Relaxed structures from a DFT study of an N dangling bond (backed by three Ga) near the interface of Si3N4 on the polar faces of GaN

They can include metastable forms and reference structures, such as a clean host or a free molecule. Learned potentials proposed many of the starting structures, and made any amorphous part.

A reaction's end (Ga75H23N146Si50), relaxed in r2SCAN:
294
Lattice="11.4786 0 0 -0.4415 11.4701 0 -0.2932 -0.2245 23.9293" pbc="T T T"
H 7.257 10.289 0.023
N 10.163 1.232 0.443
N 0.037 6.63 0.541
N 9.187 4.404 0.685
N 1.688 0.433 0.839
N 6.996 1.964 0.796
N 3.842 2.713 0.839
N 0.767 3.568 0.835
N 6.137 4.977 0.768
N 2.168 8.859 0.84
N 10.543 9.636 0.783
N 4.305 11.089 0.779
N 3.062 5.773 0.88
N 8.31 7.355 0.929
N 5.279 8.077 0.914
N 7.423 10.402 1.012
Ga 8.741 2.498 1.251
Ga 10.14 7.84 1.347
Ga 9.237 10.973 1.317
Ga 6.533 0.271 1.444
Ga 0.406 1.68 1.357
Ga 5.695 3.169 1.41
Ga 10.954 4.875 1.418
Ga 4.761 6.26 1.424
Ga 1.786 7.029 1.37
Ga 0.844 10.185 1.39
Ga 3.375 0.9 1.454
Ga 2.586 4.08 1.47
Ga 7.851 5.56 1.461
Ga 3.922 9.336 1.494
Ga 7.009 8.615 1.569
N 0.358 1.742 3.335
N 8.799 2.504 3.268
N 10.97 4.833 3.338
N 10.11 7.847 3.31
N 9.224 10.938 3.297
N 6.536 0.196 3.398
N 3.477 0.947 3.404
N 5.657 3.259 3.369
N 2.572 4 3.411
N 7.878 5.55 3.381
N 4.819 6.315 3.391
N 1.695 7.089 3.353
N 3.913 9.364 3.413
N 0.817 10.124 3.363
N 7.008 8.613 3.471
Ga 1.684 0.452 3.988
Ga 10.095 1.237 3.99
Ga 7.015 1.995 3.959
Ga 3.904 2.733 4.029
Ga 0.804 3.509 3.999
Ga 9.214 4.267 3.982
Ga 6.106 5.028 4.022
Ga 3.027 5.805 3.984
Ga -0.049 6.602 4.017
Ga 8.357 7.334 4.019
Ga 2.124 8.863 4.022
Ga 10.533 9.647 3.976
Ga 7.46 10.429 4.008
Ga 5.233 8.083 4.059
Ga 4.347 11.157 4.055
N 7.01 1.987 5.93
N 9.217 4.274 5.933
N 3.023 5.805 5.948
N 10.53 9.648 5.935
N 1.689 0.458 5.96
N 10.095 1.224 5.955
N 3.904 2.742 5.979
N 0.81 3.51 5.954
N 6.117 5.032 5.963
N -0.064 6.582 5.963
N 8.346 7.344 5.959
N 5.229 8.095 5.992
N 2.132 8.876 5.97
N 7.456 10.415 5.959
N 4.345 11.16 5.998
Ga 6.561 0.209 6.599
Ga 3.448 0.965 6.622
Ga 0.381 1.732 6.624
Ga 8.765 2.492 6.585
Ga 5.676 3.243 6.592
Ga 2.578 4.023 6.6
Ga 10.982 4.788 6.591
Ga 7.887 5.552 6.564
Ga 4.786 6.299 6.599
Ga 1.714 7.086 6.593
Ga 10.106 7.878 6.602
Ga 7.006 8.625 6.576
Ga 3.896 9.371 6.612
Ga 0.81 10.152 6.62
Ga 9.218 10.912 6.61
N 8.76 2.497 8.538
N 5.668 3.237 8.543
N 10.994 4.791 8.542
N 7.881 5.566 8.5
N 4.79 6.289 8.546
N 1.719 7.089 8.535
N 6.998 8.628 8.519
N 6.549 0.195 8.56
N 3.446 0.967 8.576
N 0.39 1.728 8.597
N 2.578 4.019 8.558
N 10.111 7.905 8.55
N 3.893 9.357 8.55
N 0.818 10.15 8.591
N 9.216 10.91 8.57
Ga 9.206 4.301 9.128
Ga -0.053 6.601 9.138
Ga 8.336 7.355 9.12
Ga 5.235 8.083 9.139
Ga 10.088 1.228 9.195
Ga 6.994 1.979 9.188
Ga 3.898 2.751 9.216
Ga 0.834 3.514 9.242
Ga 6.13 5.018 9.156
Ga 3.014 5.801 9.198
Ga 2.135 8.86 9.222
Ga 7.445 10.398 9.186
Ga 4.319 11.142 9.175
Ga 1.708 0.443 9.284
Ga 10.547 9.681 9.284
N 8.345 7.377 11.034
N 10.064 1.243 11.135
N 9.198 4.341 11.051
N 6.142 4.985 11.107
N 3.006 5.802 11.143
N -0.059 6.635 11.057
N 5.246 8.047 11.075
N 4.277 11.094 11.111
N 6.994 1.961 11.155
N 3.897 2.758 11.171
N 0.828 3.527 11.239
N 2.146 8.833 11.178
N 7.431 10.394 11.154
N 1.719 0.429 11.267
N 10.555 9.743 11.316
Ga 6.477 0.155 11.712
Ga 8.775 2.564 11.696
Ga 10.961 4.868 11.652
Ga 7.872 5.623 11.714
Ga 4.797 6.252 11.703
Ga 10.092 7.898 11.73
Ga 6.999 8.587 11.701
Ga 3.933 9.283 11.749
Ga 5.669 3.218 11.774
Ga 1.676 7.051 11.815
Ga 3.492 0.965 11.862
Ga 0.351 1.712 11.853
Ga 2.604 4.053 11.922
Ga 9.128 11 11.867
Ga 0.93 10.104 12.009
H 3.773 1.121 13.444
H 0.207 1.519 13.39
N 6.101 -0.013 13.543
N 8.945 2.949 13.548
N 10.792 5.199 13.584
N 8.081 5.774 13.63
N 5.011 6.099 13.598
N 9.996 7.819 13.627
N 6.982 8.28 13.59
N 1.401 7.124 13.738
N 4.058 8.678 13.741
N 2.949 4.272 13.797
N 9.025 -0.011 13.93
N 5.578 3.131 13.862
H -0.016 4.534 14.002
N 1.567 9.812 13.957
H 6.549 3.379 14.086
Si 9.149 4.571 14.079
Si 8.4 7.418 14.146
H 4.263 9.615 14.122
Si 5.495 7.607 14.191
Si -0.22 6.835 14.262
H 0.444 2.656 14.448
Si 4.555 4.645 14.352
Si 2.383 8.333 14.478
H 9.323 10.962 14.48
Si 5.592 1.321 14.568
Si 6.958 11.167 14.614
Si 8.832 1.71 14.707
N 0.548 3.394 15.149
Si 0.892 10.593 15.25
N 7.252 1.367 15.273
Si 2.173 3.899 15.264
N 1.518 0.8 15.503
N 9.2 4.324 15.746
N 10.667 10.639 15.675
N 3.365 2.731 15.844
N 4.653 0.449 15.899
N 10.093 1.83 15.907
N 5.692 7.642 15.903
N 8.467 7.855 15.853
N 6.588 10.167 15.923
N -0.39 6.784 16.011
N 4.708 4.825 16.083
Si 10.61 3.454 16.17
N 2.803 8.036 16.166
Si -0.106 0.799 16.279
Si 3.018 1.169 16.277
H 9.041 5.113 16.358
N 1.95 5.248 16.395
Si 7.037 8.582 16.439
Si 9.802 7.579 16.895
Si 4.374 7.92 16.898
N 1.286 10.022 16.892
Si 5.27 10.857 16.914
Si 4.537 3.333 16.976
H 6.421 2.051 17.056
Si 0.497 5.746 17.148
Si 3.446 5.385 17.199
Si -0.366 10.192 17.296
N 4.247 9.57 17.527
N 11.071 4.203 17.61
Si 2.509 9.161 17.598
N 5.696 2.353 17.714
H 6.805 6.038 17.837
N 2.595 1.343 17.927
N 10.299 8.911 17.937
N -0.146 0.31 18.001
N 9.391 6.428 18.085
N 4.063 6.69 18.096
N 6.855 0.113 18.168
N 3.497 3.992 18.194
N 7.087 8.761 18.151
H 2.049 0.602 18.34
H 8.745 2.129 18.642
N 0.596 6.744 18.581
Si 7.922 5.983 18.793
Si 2.669 2.724 18.934
Si 7.373 10.354 18.877
Si 10.059 3.879 19.048
Si 5.917 1.268 19.145
N 9.641 2.198 19.119
N 8.352 4.418 19.332
N 2.104 8.843 19.331
Si 10.363 0.679 19.418
Si 10.56 6.506 19.37
N 8.978 10.667 19.503
Si 10.107 9.29 19.641
Si 6.501 8.118 19.716
Si 4.275 6.27 19.818
N 4.978 -0.066 19.947
Si 1.598 7.26 19.93
N 1.29 3.02 19.958
N 3.802 2.299 20.129
N 10.924 4.971 20.073
N 5.426 4.897 20.166
N 2.555 5.847 20.25
N 7.495 6.852 20.247
N 9.891 7.766 20.314
N 4.892 7.92 20.263
N 6.64 9.749 20.315
N 6.396 2.467 20.365
Si 7.117 4.027 20.436
N 2.141 0.315 20.507
Si 1.122 4.648 20.605
N -0.03 9.883 20.593
Si 1.716 10.06 20.578
Si 3.775 0.735 20.796
Si 4.893 3.364 20.755
Si 4.783 9.737 20.796
N 10.989 0.931 21.135
Si 1.129 1.595 21.052
H -0.39 10.695 21.111
N 0.693 7.361 21.547
Si 8.691 7.366 21.47
H 0.152 8.224 21.505
N 3.139 9.882 21.667
Si 7.26 10.09 21.916
N 8.364 0.281 22.148
N 7.372 4.283 22.174
N 0.778 4.828 22.318
N 8.203 8.741 22.321
N 4.521 3.638 22.416
N 9.546 6.022 22.363
N 5.53 10.142 22.401
H 7.565 0.819 22.506
N 4.08 0.937 22.473
Si 9.806 1.255 22.499
N 1.679 2.299 22.535
N 10.128 3.031 22.521
H 3.427 7.495 22.483
H 5.544 6.114 22.565
Si -0.163 6.235 22.644
Si 8.974 4.39 22.837
H 3.257 6.85 22.815
Si 5.801 4.714 22.947
Si 3.431 2.404 23.046
Si 0.386 3.351 23.042
Si 4.053 10.825 22.958
H 1.931 8.632 23.748
H 10.181 9.397 23.691
H 7.958 7.286 23.848
H 5.022 7.9 23.824
